Relaxed point defects in InSiTe3 (P-31m)

Each is one defect in a periodic cell, named by the atoms that it adds and removes. Nearby atoms may have rearranged, and its site needn't be the most stable one. Unless it was free, the lattice is the bulk crystal's, which may come from another functional.

One interstitial Si atom (In10Si11Te30), relaxed in r2SCAN+rVV10:
51
Lattice="-3.5382 -6.1283 7.2124 -10.6146 6.1283 0 -10.6146 -6.1283 -7.2124" pbc="T T T"
Si -10.588 -6.081 -6.024
Te -11.805 -4.018 -5.303
Te -15.335 -2.112 -5.301
Te -18.782 -0.033 -5.283
Si -7.098 -4.057 -3.599
Te -16.581 -8.213 -1.955
Te -20.103 -6.149 -1.984
Te -20.019 -2.085 -1.986
Te -16.542 -0.029 -1.972
Te -13.002 -10.151 -1.947
Te -12.986 -6.1 -1.865
Te -16.495 -4.071 -1.93
Te -9.467 -4.03 -1.939
Te -12.956 -2.05 -1.919
Te -5.814 -2.088 -1.917
Te -9.498 -0.008 -1.935
Te -12.946 2.12 -1.908
Si -17.735 -6.114 -1.176
Si -7.117 -0.038 -1.185
Si -14.135 0.05 -1.184
Si -10.573 -6.18 -1.146
In -14.274 -8.192 -0.113
In -21.219 -4.102 -0.114
In -14.14 -4.057 -0.005
In -17.731 -2.043 -0.01
In -3.559 2.023 0.005
In -10.563 2.064 -0.026
In -7.024 -4.096 0.126
In -3.471 -2.054 0.123
In -10.637 -1.991 0.05
Si -17.713 -6.176 1.145
Si -14.166 0.009 1.137
Si -7.079 -0.036 1.137
Si -10.53 -6.133 1.18
Te -15.288 -6.143 1.838
Te -11.829 -8.199 1.899
Te -11.795 -4.087 1.919
Te -15.302 -2.083 1.904
Te -8.304 -2.072 1.936
Te -11.765 0.032 1.881
Te -4.698 -0.007 1.936
Te -8.255 2.054 1.875
Te -8.176 -6.188 1.989
Te -18.85 -4.056 1.972
Te -4.667 -4.049 2.001
Te -11.719 4.069 1.951
Te -9.424 -4.121 5.248
Te -12.993 -2.048 5.247
Te -5.935 -6.131 5.369
Si -14.137 0.018 6.081
In -10.595 -2.101 7.107

One interstitial Si atom (In10Si11Te30, charge +3, atomic moments summing to 0.6 μB), relaxed in r2SCAN+rVV10:
51
Lattice="-3.5382 -6.1283 7.2124 -10.6146 6.1283 0 -10.6146 -6.1283 -7.2124" pbc="T T T"
Si -10.608 -6.056 -5.985
Te -11.825 -3.987 -5.293
Te -15.35 -2.122 -5.313
Te -18.765 0.044 -5.313
Si -7.141 -4.028 -3.612
Te -16.598 -8.203 -1.998
Te -19.971 -2.111 -1.969
Te -12.953 -2.056 -1.952
Te -5.881 -2.128 -1.95
Te -9.545 -0.015 -1.984
Te -13.031 -10.166 -1.932
Te -20.123 -6.179 -1.935
Te -13.005 -6.132 -1.93
Te -9.421 -4.052 -1.923
Te -16.533 -4.039 -1.92
Te -16.568 0.045 -1.927
Te -12.945 2.143 -1.929
Si -7.149 -0.027 -1.279
Si -10.598 -6.208 -1.204
Si -17.733 -6.112 -1.166
Si -14.115 0.055 -1.221
In -21.255 -4.109 -0.167
In -14.339 -8.196 -0.143
In -14.141 -4.083 -0.061
In -17.722 -2.057 -0.013
In -10.68 -1.892 0.039
In -10.589 2.057 -0.008
In -7.051 -4.053 0.117
In -3.324 -2.081 0.146
Si -7.061 -0.025 1.045
Si -10.543 -6.117 1.128
Si -14.179 0.014 1.099
Si -17.695 -6.187 1.151
Te -11.795 -8.23 1.836
Te -15.267 -6.135 1.83
Te -11.782 -4.05 1.844
Te -15.329 -2.086 1.847
Te -4.674 -0.025 1.833
Te -8.229 2.058 1.836
Te -8.161 -6.175 1.904
Te -18.887 -4.074 1.933
Te -4.706 -4.028 1.917
Te -8.31 -2.046 1.863
Te -11.795 0.071 1.904
Te -11.67 4.066 2.013
Te -9.401 -4.141 5.166
Te -12.942 -2.072 5.341
Te -5.929 -6.176 5.367
Si -14.138 0 6.124
In -10.492 -2.191 7.101
In -7.075 -4.12 7.176

One interstitial Si atom (In20Si21Te60, charge +2), relaxed in r2SCAN+rVV10:
101
Lattice="10.6146 -6.1283 -7.2124 7.0764 12.2567 -7.2124 14.1528 0 7.2124" pbc="T T T"
Si 17.689 6.157 -13.215
Te 16.52 4.066 -12.484
Te 20.128 6.117 -12.519
Te 11.865 8.132 -9.152
Te 15.345 2.049 -9.085
Te 11.823 4.014 -9.115
Te 18.928 4.023 -9.125
Te 15.326 6.118 -9.138
Te 22.345 6.127 -9.084
Te 18.895 8.245 -9.089
Si 10.616 6.092 -8.381
Si 17.726 6.096 -8.416
Si 24.783 6.153 -8.384
Si 14.147 -0.023 -8.316
In 10.484 -2.064 -7.311
In 17.73 -1.943 -7.269
In 10.71 10.098 -7.294
In 10.621 2.047 -7.21
In 17.685 2.049 -7.205
In 24.786 2.046 -7.2
In 14.158 4.071 -7.223
In 28.321 4.063 -7.18
In 14.185 8.133 -7.212
In 21.181 4.005 -7.142
In 21.234 8.182 -7.08
Si 10.638 6.122 -6.069
Si 17.714 6.138 -6.098
Si 24.765 6.128 -6.068
Si 14.191 -0.001 -5.998
Si 21.237 0 -6.044
Te 9.417 -4.019 -5.295
Te 16.477 -4.013 -5.313
Te 12.926 -2.091 -5.315
Te 20.007 -2.063 -5.318
Te 9.521 -0.015 -5.332
Te 16.586 -0.006 -5.283
Te 23.635 -0.001 -5.3
Te 19.995 2.046 -5.272
Te 12.963 2.069 -5.294
Te 27.109 2.072 -5.298
Te 9.429 4.058 -5.318
Te 16.5 4.075 -5.337
Te 23.568 4.057 -5.32
Te 5.947 6.124 -5.304
Te 13.039 6.111 -5.323
Te 20.095 6.096 -5.296
Te 27.165 6.115 -5.31
Te 9.445 8.22 -5.343
Te 16.504 8.204 -5.329
Te 23.601 8.22 -5.28
Te 12.941 10.139 -5.289
Si 14.112 -4.045 -3.592
Te 18.888 -4.021 -1.879
Te 15.367 -2.093 -1.882
Te 22.348 -2.099 -1.938
Te 4.699 -0.04 -1.894
Te 11.707 0.007 -1.889
Te 25.91 -0.014 -1.877
Te 8.273 2.076 -1.865
Te 15.343 2.062 -1.894
Te 22.423 2.063 -1.893
Te 18.893 4.043 -1.872
Te 4.765 4.06 -1.892
Te 11.819 4.057 -1.891
Te 15.295 6.14 -1.89
Te 22.366 6.122 -1.897
Te 8.244 6.177 -1.924
Te 11.831 8.222 -1.865
Te 18.892 8.203 -1.874
Te 15.365 10.198 -1.893
Te 22.443 10.168 -1.864
Te 8.309 -2.066 -1.838
Te 18.795 -0.015 -1.842
Si 14.109 0.003 -1.184
Si 7.082 0.007 -1.099
Si 21.211 0.002 -1.143
Si 10.631 6.141 -1.144
Si 17.692 6.125 -1.14
In 3.532 2.034 -0.103
In 21.233 -4.116 0.016
In 10.612 2.083 0.019
In 17.687 2.061 0.024
In 14.156 4.1 0.002
In 21.24 4.08 0.007
In 21.227 8.161 0.018
In 17.832 -2.059 0.129
In 10.572 -1.91 0.117
Si 14.157 -0.002 1.134
Si 7.037 -0.028 1.218
Si 21.263 0.009 1.169
Si 17.697 6.121 1.172
Te 12.932 -2.045 1.929
Te 16.549 -0.004 1.9
Te 12.96 2.076 1.892
Te 20.045 2.076 1.91
Te 16.487 4.049 1.909
Te 20.123 -2.082 1.967
Te 9.429 0.069 1.98
Te 11.769 -0.016 5.349
Te 15.327 2.07 5.308
Si 14.168 -0.012 6.104

One interstitial Si atom (In20Si21Te60, charge +1, atomic moments summing to 0.5 μB), relaxed in r2SCAN+rVV10:
101
Lattice="10.6146 -6.1283 -7.2124 7.0764 12.2567 -7.2124 14.1528 0 7.2124" pbc="T T T"
Si 17.679 6.152 -13.227
Te 16.503 4.062 -12.502
Te 20.117 6.112 -12.517
Te 15.341 2.051 -9.088
Te 11.815 4.027 -9.117
Te 18.914 4.023 -9.132
Te 15.318 6.12 -9.138
Te 22.343 6.119 -9.094
Te 11.854 8.151 -9.137
Te 18.888 8.245 -9.095
Si 10.613 6.104 -8.372
Si 17.716 6.094 -8.416
Si 24.778 6.153 -8.389
Si 14.145 -0.02 -8.318
In 10.474 -2.066 -7.318
In 17.728 -1.951 -7.271
In 10.679 10.119 -7.265
In 17.679 2.047 -7.207
In 10.62 2.052 -7.207
In 14.149 4.073 -7.22
In 14.178 8.141 -7.205
In 21.169 3.995 -7.148
In 21.236 8.171 -7.076
Si 10.622 6.121 -6.058
Si 17.706 6.13 -6.096
Si 24.758 6.119 -6.072
Si 14.19 -0.006 -5.998
Si 21.233 -0.014 -6.045
Te 9.413 -4.026 -5.297
Te 16.482 -4.013 -5.308
Te 12.922 -2.095 -5.308
Te 20.008 -2.078 -5.314
Te 9.511 -0.02 -5.331
Te 16.58 -0.007 -5.279
Te 23.631 -0.007 -5.302
Te 20 2.034 -5.275
Te 12.965 2.063 -5.29
Te 27.108 2.071 -5.302
Te 23.56 4.047 -5.325
Te 9.419 4.051 -5.309
Te 16.494 4.067 -5.334
Te 5.938 6.13 -5.304
Te 13.024 6.115 -5.319
Te 20.087 6.086 -5.295
Te 27.154 6.113 -5.313
Te 9.429 8.211 -5.323
Te 16.505 8.191 -5.316
Te 23.601 8.207 -5.273
Te 12.937 10.144 -5.273
Si 14.118 -4.035 -3.591
Te 18.881 -4.024 -1.895
Te 15.371 -2.092 -1.887
Te 22.338 -2.089 -1.949
Te 4.695 -0.046 -1.902
Te 11.714 -0.006 -1.901
Te 18.797 -0.012 -1.86
Te 25.909 -0.01 -1.878
Te 8.276 2.065 -1.868
Te 15.349 2.059 -1.904
Te 22.424 2.07 -1.898
Te 18.883 4.044 -1.885
Te 4.759 4.067 -1.903
Te 11.812 4.052 -1.895
Te 15.29 6.132 -1.901
Te 22.368 6.128 -1.9
Te 8.24 6.168 -1.931
Te 11.827 8.216 -1.872
Te 18.886 8.203 -1.883
Te 15.349 10.197 -1.911
Te 22.429 10.18 -1.877
Te 8.294 -2.069 -1.844
Si 14.109 0.002 -1.186
Si 7.074 0.003 -1.1
Si 21.206 0.01 -1.15
Si 10.627 6.134 -1.146
Si 17.685 6.124 -1.149
In 3.541 2.036 -0.108
In 21.228 -4.12 0.006
In 10.615 2.065 0.018
In 17.69 2.057 0.02
In 14.148 4.09 -0.003
In 21.229 4.083 0.004
In 14.171 8.169 0.007
In 21.225 8.166 0.009
In 17.686 10.196 0.011
In 17.81 -2.058 0.118
In 10.568 -1.936 0.105
Si 14.151 -0.016 1.134
Si 7.037 -0.032 1.22
Si 21.256 0.003 1.164
Si 17.692 6.121 1.164
Te 12.921 -2.055 1.935
Te 16.538 -0.001 1.907
Te 12.959 2.061 1.891
Te 20.045 2.07 1.912
Te 16.482 4.047 1.902
Te 20.11 -2.088 1.958
Te 9.428 0.057 1.98
Te 11.767 -0.015 5.33
Te 15.328 2.077 5.297
Si 14.161 -0.003 6.092

One interstitial Te atom (In10Si10Te31, charge -2), loosely relaxed in r2SCAN+rVV10:
51
Lattice="-3.5382 -6.1283 7.2124 -10.6146 6.1283 0 -10.6146 -6.1283 -7.2124" pbc="T T T"
Si -10.886 -6.127 -6.088
Te -11.842 -3.951 -5.362
Te -15.346 -1.957 -5.306
Te -19.302 -0.592 -5.056
Te -17.213 1.316 -4.844
Te -13.064 -10.227 -2.023
Te -16.596 -8.14 -1.969
Te -13.004 -6.06 -2.008
Te -9.449 -4.041 -2.041
Te -5.95 -2.088 -2.015
Te -20.086 -6.125 -1.92
Te -16.461 -4.006 -1.945
Te -20.053 -2.077 -1.892
Te -12.884 -2.058 -1.901
Te -16.412 -0.055 -1.93
Te -9.462 0.057 -1.885
Te -12.838 2.064 -1.81
Si -10.623 -6.074 -1.199
Si -17.705 -6.027 -1.145
Si -14.046 0.001 -1.084
Si -7.081 -0.033 -1.129
In -14.22 -8.126 -0.226
In -21.367 -3.94 -0.239
In -17.765 -10.154 0.008
In -21.253 -8.11 0.005
In -7.093 -4.13 0.026
In -14.113 -4.049 -0.019
In -10.529 -2.067 -0.016
In -3.712 -2.074 -0.033
In -17.621 -1.903 -0.015
In -10.557 2.039 0.096
Si -10.621 -6.073 1.118
Si -17.575 -6.061 1.171
Si -7.101 -0.06 1.192
Si -14.045 0.027 1.23
Te -12.019 -8.013 1.784
Te -15.178 -6.24 1.805
Te -11.807 -4.004 1.887
Te -4.71 0.006 1.927
Te -12.024 4.034 1.855
Te -8.29 -6.175 2
Te -4.721 -4.096 1.983
Te -15.175 -2.072 1.978
Te -8.286 -2.102 1.995
Te -11.648 0 1.952
Te -8.218 2.046 1.955
Te -18.119 -3.804 2.176
Te -6.04 -6.104 5.276
Te -9.485 -4.046 5.337
Te -13.006 -2.063 5.32
Si -14.263 -0.027 6.033

One interstitial Te atom (In10Si10Te31), loosely relaxed in r2SCAN+rVV10:
51
Lattice="-3.5382 -6.1283 7.2124 -10.6146 6.1283 0 -10.6146 -6.1283 -7.2124" pbc="T T T"
Si -10.68 -6.14 -5.941
Te -11.885 -4.032 -5.287
Te -15.227 -2.115 -5.28
Te -19.132 -0.042 -4.705
Te -13.26 -10.107 -2.028
Te -16.518 -8.167 -1.974
Te -5.914 -2.071 -1.967
Te -16.548 0.012 -1.973
Te -13.065 -6.134 -1.89
Te -16.515 -4.01 -1.933
Te -9.557 -3.99 -1.852
Te -20.092 -2.067 -1.871
Te -12.973 -2.066 -1.891
Te -9.543 0.05 -1.854
Te -12.971 2.075 -1.901
Si -17.808 -6.097 -1.341
Si -14.169 0.013 -1.173
Si -7.12 -0.007 -1.195
Si -10.692 -6.103 -1.107
Te -21.64 -6.009 -0.276
In -7.102 -4.088 -0.109
In -14.213 -8.224 -0.035
In -14.16 -4.071 -0.025
In -17.566 -1.979 -0.044
In -3.609 -2.041 -0.006
In -10.693 2.128 0.048
In -10.656 -2.009 0.065
In -6.845 3.576 0.11
In -20.844 -3.485 0.463
Si -17.791 -6.125 1
Si -14.189 0.042 1.133
Si -7.083 -0.014 1.122
Si -10.66 -6.063 1.209
Te -15.372 -6.124 1.754
Te -8.208 -2.141 1.83
Te -8.231 -6.141 1.866
Te -4.831 -4.042 1.852
Te -15.336 -2.033 1.913
Te -11.807 0.043 1.906
Te -4.702 0.047 1.874
Te -11.948 4.045 1.943
Te -11.878 -4.013 1.963
Te -8.297 2.057 1.967
Te -11.935 -8.086 2.051
Te -18.625 -3.997 2.082
Te -9.351 0.02 4.598
Te -9.386 -4.112 5.192
Te -13.137 -2.156 5.277
Te -5.959 -6.17 5.381
Si -14.148 -0.006 6.126
In -6.989 -4.088 7.151

One interstitial Te atom (In10Si10Te31, charge +2), loosely relaxed in r2SCAN+rVV10:
51
Lattice="-3.5382 -6.1283 7.2124 -10.6146 6.1283 0 -10.6146 -6.1283 -7.2124" pbc="T T T"
In -14.155 -4.111 -7.183
Si -10.684 -6.119 -6.034
Te -11.774 -3.992 -5.29
Te -15.37 -2.075 -5.296
Te -19.002 -0.514 -5.124
Te -13.144 -10.161 -2.015
Te -20.07 -6.314 -2.008
Te -16.561 -8.211 -1.929
Te -13.024 -6.12 -1.936
Te -9.429 -4.06 -1.864
Te -16.512 -4.035 -1.942
Te -12.94 -2.052 -1.918
Te -5.919 -2.127 -1.889
Te -19.925 -1.99 -1.931
Te -16.495 0.056 -1.879
Te -9.511 0.062 -1.804
Te -12.869 2.1 -1.825
Si -17.692 -6.099 -1.172
Si -10.655 -6.12 -1.131
Si -7.095 -0.051 -1.123
Si -14.092 0.031 -1.127
In -21.261 -4.121 -0.778
In -14.245 -8.126 -0.099
In -7.062 3.917 -0.069
In -14.136 -4.039 -0.048
In -3.564 -2.07 0.004
In -17.575 -1.972 -0.03
In -10.621 -1.992 0.018
In -7.077 -4.096 0.058
In -10.596 2.048 0.115
Si -17.677 -6.18 1.138
Si -10.587 -6.054 1.182
Si -7.051 -0.06 1.188
Si -14.107 0.039 1.185
Te -15.273 -6.114 1.844
Te -8.205 -6.191 1.943
Te -11.804 -3.976 1.891
Te -4.744 -4.041 1.921
Te -8.268 -2.122 1.934
Te -15.284 -2.047 1.92
Te -4.648 -0.028 1.91
Te -11.838 4.047 1.94
Te -21.215 -4.067 2.038
Te -11.734 0.018 1.976
Te -8.236 2.02 1.962
Te -12.185 -7.763 2.129
Te -18.302 -3.963 2.135
Te -5.955 -6.141 5.346
Te -9.411 -4.149 5.287
Te -12.965 -2.104 5.314
Si -14.165 -0.052 6.078

One interstitial Te atom (In10Si10Te31, charge +1, atomic moments summing to 0.6 μB), relaxed in r2SCAN+rVV10:
51
Lattice="-3.5382 -6.1283 7.2124 -10.6146 6.1283 0 -10.6146 -6.1283 -7.2124" pbc="T T T"
Si -10.633 -6.163 -6.022
Te -11.752 -4.029 -5.314
Te -15.353 -2.116 -5.308
Te -18.949 -0.48 -5.171
Te -13.112 -10.184 -1.997
Te -16.596 -8.226 -1.979
Te -20.084 -6.278 -1.993
Te -13.023 -6.098 -1.95
Te -19.931 -1.969 -1.959
Te -9.429 -4.063 -1.886
Te -16.509 -4.043 -1.943
Te -12.96 -2.057 -1.919
Te -5.9 -2.124 -1.883
Te -16.509 0.033 -1.888
Te -9.506 0.063 -1.814
Te -12.871 2.093 -1.822
Si -17.695 -6.111 -1.19
Si -10.659 -6.113 -1.125
Si -14.107 0.028 -1.125
Si -7.091 -0.049 -1.118
In -21.244 -4.084 -0.661
In -14.279 -8.143 -0.151
In -14.155 -4.054 -0.023
In -7.086 -4.127 0.037
In -3.554 -2.071 0.03
In -17.604 -2.011 -0.003
In -10.63 -1.998 -0.004
In -3.529 1.995 0.033
In -7.103 3.961 -0.048
In -10.58 2.055 0.127
Si -17.662 -6.235 1.111
Si -10.64 -6.043 1.191
Si -7.067 -0.073 1.193
Si -14.098 0.022 1.184
Te -15.277 -6.184 1.824
Te -8.251 -6.219 1.941
Te -4.76 -4.073 1.921
Te -11.818 -3.94 1.878
Te -8.272 -2.148 1.918
Te -15.286 -2.042 1.936
Te -4.664 -0.034 1.925
Te -11.862 4.039 1.937
Te -11.724 0.016 1.973
Te -8.222 2.014 1.98
Te -10.432 -9.821 2.104
Te -12.31 -7.701 2.099
Te -18.19 -4.06 2.16
Te -5.949 -6.139 5.334
Te -9.423 -4.126 5.308
Te -12.979 -2.111 5.286
Si -14.167 -0.065 6.089

In in place of one Te atom (In11Si10Te29, charge -3), loosely relaxed in r2SCAN+rVV10:
50
Lattice="-3.5382 -6.1283 7.2124 -10.6146 6.1283 0 -10.6146 -6.1283 -7.2124" pbc="T T T"
Si -10.428 -6.112 -6.038
Te -11.825 -4.083 -5.396
Te -15.233 -2.049 -5.258
In -18.524 0.022 -4.809
Te -19.947 -6.15 -2.194
Te -13.084 -10.204 -2.09
Te -9.418 -4.107 -1.951
Te -16.458 -8.194 -1.93
Te -12.983 -6.133 -1.918
Te -16.454 -4.049 -1.914
Te -20.09 -2.155 -1.888
Te -12.932 -2.073 -1.905
Te -5.906 -2.039 -1.874
Te -16.54 -0.007 -1.899
Te -9.468 0.02 -1.896
Te -12.966 2.061 -1.902
Si -17.682 -6.133 -1.203
Si -10.605 -6.173 -1.146
Si -14.136 -0.007 -1.137
Si -7.088 0.047 -1.093
In -14.093 -8.27 -0.055
In -21.339 -4.403 -0.062
In -17.737 -10.146 0.003
In -21.415 -7.863 -0.033
In -14.127 -4.11 0.005
In -7.063 -4.101 0.011
In -17.743 -2.097 -0.033
In -10.594 -2.018 -0.024
In -3.534 -2.018 0.013
In -10.539 2.138 -0.038
Si -17.648 -6.129 1.116
Si -10.638 -6.156 1.166
Si -14.13 -0.009 1.168
Si -7.121 0.023 1.217
Te -15.225 -6.169 1.817
Te -11.804 4.1 1.826
Te -11.819 -8.208 1.931
Te -8.24 -6.17 1.895
Te -4.75 -4.085 1.915
Te -18.741 -4.047 1.94
Te -11.771 -4.017 1.884
Te -15.376 -2.066 1.871
Te -8.254 -2.122 1.894
Te -11.734 0.033 1.879
Te -4.712 0.009 1.917
Te -8.302 2.091 1.952
Te -13.152 -2.046 5.111
Te -6.044 -6.091 5.333
Te -9.528 -3.962 5.393
Si -14.234 0.02 6.068

In in place of one Te atom (In11Si10Te29, charge -1), relaxed in r2SCAN+rVV10:
50
Lattice="-3.5382 -6.1283 7.2124 -10.6146 6.1283 0 -10.6146 -6.1283 -7.2124" pbc="T T T"
In -14.152 -4.042 -7.147
Si -10.711 -6.141 -5.894
In -18.742 0.02 -5.873
Te -11.862 -4.02 -5.254
Te -15.27 -2.031 -5.237
Te -20.053 -6.103 -2.034
Te -13.086 -10.231 -1.899
Te -16.506 -8.214 -1.909
Te -13.016 -6.136 -1.908
Te -16.492 -4.052 -1.932
Te -9.432 -4.067 -1.942
Te -20.039 -2.056 -1.924
Te -12.945 -2.062 -1.898
Te -5.901 -2.08 -1.875
Te -16.557 0.015 -1.946
Te -9.485 0.006 -1.898
Te -12.965 2.083 -1.886
Si -17.711 -6.132 -1.2
Si -14.163 0.014 -1.171
Si -10.634 -6.114 -1.143
Si -7.106 -0.014 -1.102
In -14.116 -8.229 -0.018
In -14.138 -4.092 -0.02
In -7.096 -4.097 -0.012
In -21.011 -4.001 0.018
In -17.622 -2.036 -0.042
In -10.619 -2.002 0.005
In -10.578 2.095 0.003
In -3.57 -2.057 0.067
Si -17.659 -6.117 1.118
Si -14.147 0.014 1.141
Si -10.623 -6.103 1.167
Si -7.106 -0.018 1.211
Te -15.236 -6.145 1.828
Te -11.781 -8.172 1.927
Te -8.212 -6.155 1.869
Te -4.796 -4.092 1.922
Te -11.791 -4 1.897
Te -15.323 -2.062 1.886
Te -8.273 -2.125 1.905
Te -4.71 0.007 1.941
Te -11.757 0.051 1.894
Te -8.279 2.055 1.946
Te -18.687 -3.987 1.951
Te -11.877 4.008 1.967
Te -13.16 -2.06 5.246
Te -9.456 -4.065 5.328
Te -6.055 -6.117 5.403
Si -14.275 -0.008 6.195
In -10.56 -2.11 7.133

In in place of one Te atom (In11Si10Te29, charge +1), relaxed in r2SCAN+rVV10:
50
Lattice="-3.5382 -6.1283 7.2124 -10.6146 6.1283 0 -10.6146 -6.1283 -7.2124" pbc="T T T"
Si -10.401 -6.105 -5.845
Te -15.562 -2.008 -5.355
Te -11.854 -4.048 -5.334
In -18.496 0.615 -4.339
Te -19.906 -1.905 -2.107
Te -20.137 -6.154 -1.994
Te -13.04 -10.185 -1.938
Te -16.583 -8.224 -1.944
Te -13.064 -6.142 -1.917
Te -16.55 -4.037 -1.91
Te -9.435 -4.02 -1.913
Te -12.971 -2.122 -1.899
Te -5.883 -2.145 -1.91
Te -9.515 0.001 -1.915
Te -12.965 2.043 -1.913
Te -16.489 -0.043 -1.781
Si -17.742 -6.128 -1.21
Si -10.648 -6.106 -1.217
Si -7.116 -0.074 -1.194
Si -14.078 -0.031 -1.087
In -21.143 -3.863 -0.45
In -14.273 -8.187 -0.037
In -14.173 -4.112 0.005
In -7.036 -4.075 0.043
In -10.667 -1.999 0.028
In -3.496 -2.038 -0.006
In -3.509 1.959 0.013
In -10.662 2.053 0.036
In -17.624 -2.06 0.078
Si -10.592 -6.168 1.099
Si -17.793 -6.133 1.106
Si -7.091 -0.002 1.119
Si -14.15 -0.02 1.219
Te -11.807 -8.297 1.739
Te -19.093 -4.073 1.78
Te -8.271 2.115 1.834
Te -15.396 -6.134 1.88
Te -8.207 -6.142 1.888
Te -11.831 -4.136 1.903
Te -4.703 -4.038 1.926
Te -8.291 -2.074 1.883
Te -11.746 -0.017 1.946
Te -4.71 -0.024 1.888
Te -11.809 4.08 1.906
Te -15.304 -2.122 1.984
Te -9.345 -4.216 5.185
Te -5.844 -6.162 5.344
Te -12.962 -2.079 5.365
Si -14.1 -0.003 6.266
In -10.507 -2.283 6.935

In in place of one Te atom (In11Si10Te29, charge +3), relaxed in r2SCAN+rVV10:
50
Lattice="-3.5382 -6.1283 7.2124 -10.6146 6.1283 0 -10.6146 -6.1283 -7.2124" pbc="T T T"
Si -10.528 -6.072 -5.841
Te -15.472 -2.124 -5.329
Te -11.787 -4.007 -5.215
In -18.646 0.684 -4.364
Te -19.9 -1.933 -2.113
Te -20.165 -6.2 -1.962
Te -9.382 -4.065 -1.984
Te -13.054 -10.156 -1.919
Te -16.568 -8.23 -1.902
Te -13.066 -6.142 -1.924
Te -16.599 -4.053 -1.89
Te -5.85 -2.153 -1.906
Te -12.94 -2.114 -1.904
Te -16.549 -0.008 -1.875
Te -9.489 -0.037 -1.921
Te -12.939 2.085 -1.923
Si -17.773 -6.149 -1.163
Si -10.642 -6.119 -1.243
Si -7.082 -0.086 -1.195
Si -14.106 -0.004 -1.197
In -21.149 -3.875 -0.463
In -14.271 -8.134 -0.002
In -14.17 -4.102 -0.022
In -7.053 -4.037 0.044
In -3.518 -2.068 0.024
In -17.663 -2.035 -0.009
In -10.639 2.037 0.015
In -3.521 1.977 0.019
In -10.688 -1.885 0.079
Si -10.561 -6.139 1.075
Si -14.21 -0.006 1.129
Si -7.051 -0.008 1.118
Si -17.811 -6.168 1.161
Te -11.797 -8.27 1.717
Te -8.261 2.1 1.82
Te -8.171 -6.189 1.854
Te -15.396 -6.096 1.901
Te -19.258 -4.204 1.865
Te -11.79 -4.093 1.858
Te -4.716 -4.032 1.924
Te -15.346 -2.121 1.9
Te -8.302 -2.06 1.889
Te -11.818 0.043 1.94
Te -4.666 -0.019 1.921
Te -11.694 4.077 2.029
Te -9.309 -4.246 5.152
Te -12.941 -2.106 5.365
Te -5.8 -6.171 5.455
Si -14.004 -0.012 6.251
In -10.457 -2.346 6.942

In in place of one Te atom (In11Si10Te29, charge -2, atomic moments summing to 0.6 μB), loosely relaxed in r2SCAN+rVV10:
50
Lattice="-3.5382 -6.1283 7.2124 -10.6146 6.1283 0 -10.6146 -6.1283 -7.2124" pbc="T T T"
Si -10.49 -6.115 -5.964
Te -11.867 -4.051 -5.386
Te -15.314 -2.02 -5.321
In -18.568 0.02 -4.716
Te -19.907 -6.144 -2.227
Te -13.056 -10.232 -2.032
Te -16.434 -8.204 -1.939
Te -12.987 -6.136 -1.919
Te -9.412 -4.113 -1.95
Te -16.443 -4.031 -1.916
Te -20.078 -2.167 -1.895
Te -12.934 -2.079 -1.911
Te -5.915 -2.033 -1.881
Te -16.53 0.002 -1.874
Te -9.487 0.024 -1.893
Te -12.988 2.07 -1.906
Si -10.602 -6.186 -1.161
Si -17.641 -6.129 -1.219
Si -14.123 -0.013 -1.127
Si -7.098 0.06 -1.12
In -21.304 -7.867 -0.086
In -21.302 -4.456 -0.085
In -14.094 -8.255 -0.048
In -14.117 -4.107 0
In -7.067 -4.086 0.01
In -17.736 -2.08 -0.021
In -10.598 -2.027 -0.02
In -3.565 -2.013 0.013
In -10.593 2.126 -0.025
Si -17.64 -6.118 1.099
Si -10.624 -6.19 1.152
Si -14.139 -0.007 1.179
Si -7.119 0.07 1.189
Te -15.233 -6.163 1.837
Te -11.804 -8.266 1.896
Te -8.229 -6.154 1.895
Te -18.809 -4.064 1.907
Te -11.771 -4.063 1.883
Te -4.759 -4.079 1.921
Te -15.352 -2.086 1.883
Te -8.25 -2.077 1.882
Te -11.736 0.009 1.889
Te -4.721 0.039 1.906
Te -8.306 2.168 1.9
Te -11.864 4.083 1.85
Te -13.08 -2.024 5.213
Te -6.018 -6.119 5.322
Te -9.503 -3.97 5.339
Si -14.239 0.019 6.138
In -7.116 -4.041 7.183

In in place of one Te atom (In11Si10Te29, atomic moments summing to 0.6 μB), relaxed in r2SCAN+rVV10:
50
Lattice="-3.5382 -6.1283 7.2124 -10.6146 6.1283 0 -10.6146 -6.1283 -7.2124" pbc="T T T"
In -14.145 -4.08 -7.179
Si -10.744 -6.157 -5.83
In -18.751 0.044 -5.76
Te -15.323 -2.024 -5.282
Te -11.892 -4.009 -5.249
Te -20.037 -6.108 -2.004
Te -20.016 -2.037 -1.963
Te -16.494 -8.225 -1.913
Te -13.027 -6.144 -1.903
Te -9.436 -4.066 -1.943
Te -16.491 -4.038 -1.931
Te -12.959 -2.068 -1.908
Te -5.91 -2.077 -1.884
Te -16.558 0.024 -1.934
Te -9.503 0.012 -1.904
Te -12.978 2.093 -1.9
Te -13.043 -10.244 -1.819
Si -17.671 -6.13 -1.194
Si -10.635 -6.121 -1.158
Si -14.159 0.014 -1.17
Si -7.117 -0.004 -1.133
In -14.13 -8.21 0.004
In -14.126 -4.092 -0.02
In -7.103 -4.081 -0.011
In -20.997 -3.996 -0.049
In -17.615 -2.02 -0.032
In -10.625 -2.018 -0.007
In -10.63 2.072 0.007
In -3.595 -2.052 0.052
Si -17.652 -6.115 1.123
Si -14.159 0.016 1.143
Si -10.612 -6.128 1.155
Si -7.11 0.02 1.18
Te -11.766 -8.221 1.902
Te -15.243 -6.139 1.856
Te -8.202 -6.144 1.864
Te -4.801 -4.084 1.923
Te -18.745 -4.004 1.931
Te -11.79 -4.036 1.903
Te -15.308 -2.076 1.893
Te -8.281 -2.079 1.902
Te -11.763 0.017 1.893
Te -4.722 0.024 1.926
Te -8.295 2.117 1.893
Te -11.929 3.986 1.978
Te -9.428 -4.085 5.273
Te -6.008 -6.143 5.377
Te -13.063 -2.037 5.354
Si -14.266 -0.01 6.264
In -10.492 -2.113 7.086
